Relaxed structures from a DFT study of gaseous Ru(OH)2; name: dihydroxoruthenium

They can include metastable forms and fragments. An ion may have rearranged or come apart. Learned potentials proposed many of the starting structures.

The neutral form of Ru(OH)2 (2 H, 2 O and 1 Ru atoms, quintet), relaxed in ωB97X-D3(BJ):
5
pbc="F F F"
Ru -0.115 -0.043 0.2
O -0.336 -1.867 -0.299
H -0.482 -2.221 -1.177
O 0.093 1.778 0.722
H 0.84 2.353 0.553

The cation of Ru(OH)2 (2 H, 2 O and 1 Ru atoms, charge +1, quartet), relaxed in ωB97X-D3(BJ):
5
pbc="F F F"
Ru -0.864 0.09 0.347
O -0.573 -1.429 -0.557
H 0.244 -1.944 -0.647
O 0.117 1.589 0.377
H 1.076 1.694 0.479

The anion of Ru(OH)2 (2 H, 2 O and 1 Ru atoms, charge -1, quartet), relaxed in ωB97X-D3(BJ):
5
pbc="F F F"
Ru -0.111 -0.045 0.201
O -0.25 -1.963 -0.261
H -0.484 -2.079 -1.185
O -0.006 1.857 0.732
H 0.851 2.23 0.513
